Relaxed structures from a DFT study of Si on Hf's site next to Si on Hf's site in HfO2 (P21/c)

They can include metastable forms, forms that only their symmetry keeps from distorting, and reference structures, such as a clean host or a free molecule. Many lattices were held, and may come from another functional. Learned potentials proposed many of the starting structures, and made any amorphous part.

A supercell with the defect (30 Hf, 64 O and 2 Si atoms, charge -2), relaxed in r2SCAN:
96
Lattice="1.7293 0 -10.4475 9.3624 0 5.2101 -5.1136 -10.3633 0.0068" pbc="T T T"
O 2.024 -0.597 -9.899
O -1.383 -8.806 -9.69
Hf 0.571 -2.317 -9.346
Si -1.986 -10.17 -8.95
O -0.799 -6.09 -8.634
O 1.007 -9.033 -7.96
O 1.059 -3.894 -7.88
O 1.527 -6.527 -7.738
O 1.462 -1.461 -7.628
O -1.857 -9.613 -7.331
O 3.425 -4.233 -7.1
Hf 5.083 -5.374 -6.752
Hf -0.032 -5.406 -6.738
Hf 5.109 -0.227 -6.733
Hf 2.193 -7.965 -6.3
Hf 2.165 -2.834 -6.289
Hf 7.404 -2.784 -6.265
O -1.214 -6.964 -6.095
O 3.799 -6.751 -5.99
O 3.91 -1.686 -6.032
O 5.548 -8.771 -5.607
O 0.607 -9.118 -5.368
O 5.781 -3.87 -5.353
O 0.627 -3.931 -5.329
O 1.052 -6.434 -5.102
O 6.236 -6.359 -5.129
O 1.135 -1.286 -5.119
O 6.241 -1.24 -5.113
O -2.129 -8.752 -4.583
O 2.904 -8.617 -4.425
O 2.962 -3.489 -4.409
O 8.09 -3.392 -4.382
Hf -0.501 -7.581 -4.166
Hf 4.673 -7.549 -4.144
Hf 4.659 -2.374 -4.14
Hf -0.452 -2.344 -4.059
Hf -3.387 -10.182 -3.725
Hf 1.783 -10.149 -3.688
Hf 1.7 -4.936 -3.662
Hf 6.897 -4.921 -3.717
O -1.703 -6.155 -3.4
O 3.44 -6.043 -3.378
O 3.476 -0.891 -3.416
O 8.582 -0.893 -3.426
O 0.041 -3.983 -2.844
O 0.164 -9.046 -2.745
O 5.132 -8.921 -2.673
O 5.313 -3.838 -2.732
O 0.562 -1.141 -2.643
O 0.674 -6.537 -2.488
O 5.814 -6.469 -2.532
O 5.791 -1.336 -2.499
O -2.606 -9.482 -1.837
O 2.471 -9.526 -1.806
O 7.624 -4.311 -1.797
O 2.484 -4.246 -1.758
Hf 4.217 -5.4 -1.553
Hf 4.204 -0.232 -1.551
Hf 9.374 -0.228 -1.579
Hf -0.844 -5.355 -1.486
Hf 6.378 -8.027 -1.182
Hf 1.312 -8.011 -1.107
Hf 6.471 -2.793 -1.073
Si 1.742 -2.886 -0.897
O -2.088 -6.901 -0.759
O 3.027 -6.895 -0.818
O 3.155 -1.853 -0.828
O 8.144 -1.69 -0.759
O -0.266 -9.13 -0.126
O 4.864 -9.131 -0.127
O 4.883 -3.947 -0.108
O 0.279 -6.532 0.129
O 5.367 -6.467 0.066
O -0.432 -4.123 0.1
O 5.371 -1.265 0.133
O 2.144 -3.523 0.74
O 2.081 -8.672 0.783
O 7.162 -3.46 0.813
Hf -1.332 -7.555 1.067
Hf 3.783 -7.541 1.054
Hf 3.878 -2.426 1.098
Hf 0.895 -10.135 1.533
Hf 0.854 -4.982 1.526
Hf 6.028 -4.985 1.519
O 2.667 -0.85 1.717
O 2.6 -6.086 1.823
O 7.601 -0.929 1.881
O 4.474 -8.96 2.425
O 4.482 -3.844 2.504
O 4.917 -6.478 2.702
O 4.896 -1.333 2.764
O 1.62 -9.458 3.406
O 6.764 -4.311 3.422
Hf 8.533 -0.131 3.719
Hf 5.534 -7.969 4.074
O 7.437 -1.677 4.474

A supercell with the defect (30 Hf, 64 O and 2 Si atoms, charge -2), relaxed in HSE06:
96
Lattice="1.7293 0 -10.4475 9.3624 0 5.2101 -5.1136 -10.3633 0.0068" pbc="T T T"
O 2.021 -0.603 -9.884
O -1.376 -8.819 -9.704
Hf 0.555 -2.318 -9.336
Si -1.981 -10.173 -8.955
O 4.394 -0.857 -8.724
O -0.803 -6.097 -8.625
O 1.016 -9.036 -7.971
O 1.07 -3.899 -7.883
O 1.518 -6.526 -7.734
O 1.436 -1.47 -7.615
O -1.854 -9.609 -7.344
O 3.432 -4.223 -7.112
Hf 5.076 -5.375 -6.752
Hf -0.036 -5.407 -6.74
Hf 5.105 -0.229 -6.735
Hf 2.197 -7.965 -6.302
Hf 2.166 -2.835 -6.288
Hf 7.404 -2.784 -6.264
O -1.224 -6.952 -6.083
O 3.795 -6.746 -5.982
O 3.905 -1.678 -6.023
O 5.557 -8.772 -5.614
O 0.615 -9.117 -5.38
O 5.792 -3.869 -5.361
O 0.64 -3.935 -5.335
O 1.042 -6.437 -5.097
O 6.223 -6.359 -5.122
O 1.125 -1.291 -5.11
O 6.229 -1.24 -5.107
O -2.125 -8.759 -4.595
O 2.911 -8.631 -4.443
O 2.97 -3.5 -4.422
O 8.091 -3.399 -4.392
Hf -0.511 -7.579 -4.169
Hf 4.67 -7.555 -4.147
Hf 4.653 -2.374 -4.141
Hf -0.457 -2.342 -4.057
Hf -3.387 -10.181 -3.725
Hf 1.782 -10.147 -3.689
Hf 1.704 -4.938 -3.663
Hf 6.898 -4.924 -3.717
O -1.709 -6.164 -3.388
O 3.436 -6.057 -3.366
O 3.47 -0.899 -3.408
O 8.569 -0.901 -3.41
O 0.048 -3.989 -2.855
O 0.171 -9.044 -2.756
O 5.131 -8.916 -2.669
O 5.324 -3.839 -2.741
O 0.546 -1.125 -2.648
O 0.665 -6.533 -2.479
O 5.808 -6.467 -2.527
O 5.781 -1.334 -2.493
O -2.599 -9.474 -1.85
O 2.472 -9.513 -1.82
O 7.633 -4.299 -1.811
O 2.5 -4.242 -1.773
Hf 4.214 -5.404 -1.555
Hf 4.201 -0.232 -1.555
Hf 9.365 -0.225 -1.578
Hf -0.846 -5.347 -1.486
Hf 6.376 -8.028 -1.181
Hf 1.313 -8.008 -1.107
Hf 6.476 -2.794 -1.072
Si 1.749 -2.887 -0.904
O 3.019 -6.884 -0.803
O 3.165 -1.851 -0.822
O -2.094 -6.891 -0.747
O 8.135 -1.677 -0.741
O -0.255 -9.129 -0.137
O 4.872 -9.133 -0.129
O 4.898 -3.947 -0.115
O 0.269 -6.533 0.135
O 5.356 -6.47 0.073
O -0.423 -4.12 0.099
O 5.367 -1.267 0.142
O 2.157 -3.535 0.728
O 2.088 -8.684 0.77
O 7.171 -3.473 0.798
Hf -1.334 -7.553 1.064
Hf 3.776 -7.539 1.055
Hf 3.878 -2.43 1.094
Hf 0.898 -10.135 1.53
Hf 0.856 -4.979 1.524
Hf 6.034 -4.985 1.52
O 2.592 -6.096 1.836
O 7.587 -0.943 1.898
O 4.485 -8.951 2.42
O 4.493 -3.846 2.495
O 4.909 -6.473 2.709
O 4.885 -1.334 2.771
O 1.626 -9.446 3.39
O 6.773 -4.296 3.411
Hf 8.523 -0.13 3.716
Hf 5.537 -7.969 4.071
O 7.432 -1.663 4.494

A supercell with the defect (30 Hf, 64 O and 2 Si atoms, charge -2), relaxed in PBEsol:
96
Lattice="1.7293 0 -10.4475 9.3624 0 5.2101 -5.1136 -10.3633 0.0068" pbc="T T T"
O 2.016 -0.621 -9.928
O -1.393 -8.804 -9.68
Hf 0.571 -2.311 -9.348
Si -2.022 -10.17 -8.929
O 4.383 -0.852 -8.716
O -0.799 -6.087 -8.631
O 1.011 -9.032 -7.954
O 1.057 -3.884 -7.882
O 1.527 -6.527 -7.739
O 1.487 -1.446 -7.64
O -1.842 -9.606 -7.3
O 3.421 -4.241 -7.094
Hf 5.086 -5.381 -6.75
Hf -0.028 -5.408 -6.737
Hf 5.116 -0.23 -6.73
Hf 2.192 -7.971 -6.299
Hf 2.17 -2.835 -6.291
Hf 7.399 -2.791 -6.268
O -1.212 -6.96 -6.088
O 3.803 -6.759 -5.992
O 3.915 -1.693 -6.03
O 5.546 -8.778 -5.607
O 0.611 -9.119 -5.358
O 0.63 -3.93 -5.327
O 5.781 -3.874 -5.349
O 1.056 -6.432 -5.102
O 6.236 -6.361 -5.129
O 1.135 -1.283 -5.124
O 6.245 -1.241 -5.113
O -2.132 -8.738 -4.569
O 2.911 -8.617 -4.423
O 2.962 -3.482 -4.408
O 8.095 -3.395 -4.384
Hf -0.496 -7.573 -4.16
Hf 4.681 -7.547 -4.144
Hf 4.663 -2.369 -4.138
Hf -0.447 -2.342 -4.063
Hf -3.386 -10.177 -3.724
Hf 1.783 -10.144 -3.686
Hf 1.702 -4.931 -3.662
Hf 6.896 -4.916 -3.716
O -1.7 -6.146 -3.397
O 3.443 -6.043 -3.381
O 3.479 -0.885 -3.418
O 8.585 -0.896 -3.423
O 0.048 -3.974 -2.835
O 0.17 -9.044 -2.738
O 5.166 -8.94 -2.689
O 5.315 -3.836 -2.727
O 0.573 -1.156 -2.636
O 0.675 -6.538 -2.49
O 5.812 -6.472 -2.531
O 5.793 -1.335 -2.499
O -2.605 -9.484 -1.835
O 2.483 -9.522 -1.807
O 2.484 -4.252 -1.763
O 7.626 -4.312 -1.797
Hf 4.217 -5.402 -1.551
Hf 9.381 -0.232 -1.579
Hf -0.842 -5.362 -1.485
Hf 4.207 -0.236 -1.547
Hf 6.382 -8.026 -1.176
Hf 1.311 -8.016 -1.104
Hf 6.468 -2.797 -1.072
Si 1.711 -2.881 -0.906
O -2.09 -6.903 -0.756
O 3.028 -6.897 -0.817
O 3.146 -1.843 -0.825
O 8.148 -1.693 -0.763
O -0.265 -9.13 -0.121
O 4.867 -9.128 -0.13
O 4.88 -3.943 -0.105
O 0.276 -6.529 0.127
O 5.367 -6.461 0.067
O -0.416 -4.108 0.089
O 5.37 -1.262 0.13
O 2.135 -3.516 0.748
O 2.084 -8.669 0.784
O 7.164 -3.455 0.815
Hf -1.334 -7.553 1.071
Hf 3.787 -7.535 1.056
Hf 3.87 -2.418 1.097
Hf 0.895 -10.131 1.533
Hf 0.852 -4.976 1.526
Hf 6.025 -4.977 1.521
O 2.6 -6.083 1.822
O 7.608 -0.924 1.877
O 4.474 -8.966 2.425
O 4.48 -3.842 2.509
O 4.916 -6.483 2.701
O 4.896 -1.334 2.758
O 1.623 -9.462 3.407
O 6.765 -4.316 3.423
Hf 8.534 -0.138 3.718
Hf 5.533 -7.978 4.078
O 7.43 -1.681 4.469

A supercell with the defect (30 Hf, 64 O and 2 Si atoms, charge -2), relaxed in RPBE:
96
Lattice="1.7293 0 -10.4475 9.3624 0 5.2101 -5.1136 -10.3633 0.0068" pbc="T T T"
O 2.025 -0.608 -9.964
O -1.432 -8.789 -9.635
Hf 0.617 -2.311 -9.379
Si -2.066 -10.168 -8.891
O 4.363 -0.836 -8.721
O -0.789 -6.073 -8.644
O 1.001 -9.029 -7.943
O 1.045 -3.864 -7.875
O 1.537 -6.528 -7.735
O 1.568 -1.416 -7.674
O -1.834 -9.613 -7.256
O 3.413 -4.257 -7.073
Hf -0.024 -5.401 -6.73
Hf 5.095 -5.377 -6.75
Hf 5.119 -0.226 -6.728
Hf 2.196 -7.97 -6.291
Hf 2.178 -2.827 -6.295
Hf 7.403 -2.787 -6.265
O -1.187 -6.982 -6.107
O 3.808 -6.759 -6.003
O 3.936 -1.711 -6.044
O 5.525 -8.771 -5.613
O 0.604 -9.122 -5.342
O 0.619 -3.923 -5.317
O 5.769 -3.875 -5.34
O 1.071 -6.423 -5.099
O 6.255 -6.358 -5.13
O 1.151 -1.273 -5.14
O 6.267 -1.241 -5.115
O -2.143 -8.718 -4.541
O 2.901 -8.593 -4.391
O 2.951 -3.462 -4.385
O 8.093 -3.378 -4.364
Hf -0.485 -7.578 -4.152
Hf 4.685 -7.542 -4.142
Hf 4.669 -2.372 -4.136
Hf -0.437 -2.347 -4.062
Hf -3.38 -10.18 -3.727
Hf 1.796 -10.153 -3.681
Hf 1.699 -4.924 -3.652
Hf 6.903 -4.911 -3.713
O 8.621 -0.885 -3.454
O -1.689 -6.131 -3.419
O 3.452 -6.016 -3.393
O 3.497 -0.866 -3.436
O 0.035 -3.963 -2.813
O 0.165 -9.047 -2.723
O 5.219 -8.972 -2.732
O 5.303 -3.832 -2.716
O 0.613 -1.187 -2.624
O 0.687 -6.542 -2.491
O 5.814 -6.476 -2.53
O 5.81 -1.335 -2.499
O -2.618 -9.498 -1.811
O 2.495 -9.538 -1.788
O 7.607 -4.336 -1.764
O 2.446 -4.249 -1.725
Hf 9.404 -0.235 -1.597
Hf -0.845 -5.37 -1.484
Hf 4.208 -5.386 -1.545
Hf 4.198 -0.238 -1.539
Hf 6.396 -8.016 -1.179
Hf 1.312 -8.021 -1.1
Hf 6.47 -2.789 -1.067
Si 1.667 -2.866 -0.884
O -2.08 -6.928 -0.77
O 3.039 -6.911 -0.839
O 3.108 -1.843 -0.837
O 8.173 -1.713 -0.794
O -0.28 -9.137 -0.109
O 4.86 -9.122 -0.147
O 4.859 -3.937 -0.096
O 0.287 -6.539 0.129
O 5.381 -6.452 0.063
O -0.438 -4.134 0.097
O 5.365 -1.263 0.123
O 2.075 -8.657 0.805
O 2.098 -3.49 0.776
O 7.151 -3.432 0.841
Hf -1.345 -7.566 1.079
Hf 3.794 -7.541 1.05
Hf 3.847 -2.412 1.101
Hf 0.895 -10.137 1.539
Hf 0.849 -4.99 1.531
Hf 6.021 -4.976 1.521
O 2.616 -6.066 1.798
O 7.639 -0.899 1.845
O 4.463 -8.982 2.42
O 4.461 -3.838 2.514
O 4.928 -6.495 2.696
O 4.907 -1.335 2.748
O 1.608 -9.491 3.437
O 6.743 -4.345 3.448
Hf 8.554 -0.142 3.718
Hf 5.53 -7.982 4.087
O 7.45 -1.709 4.431
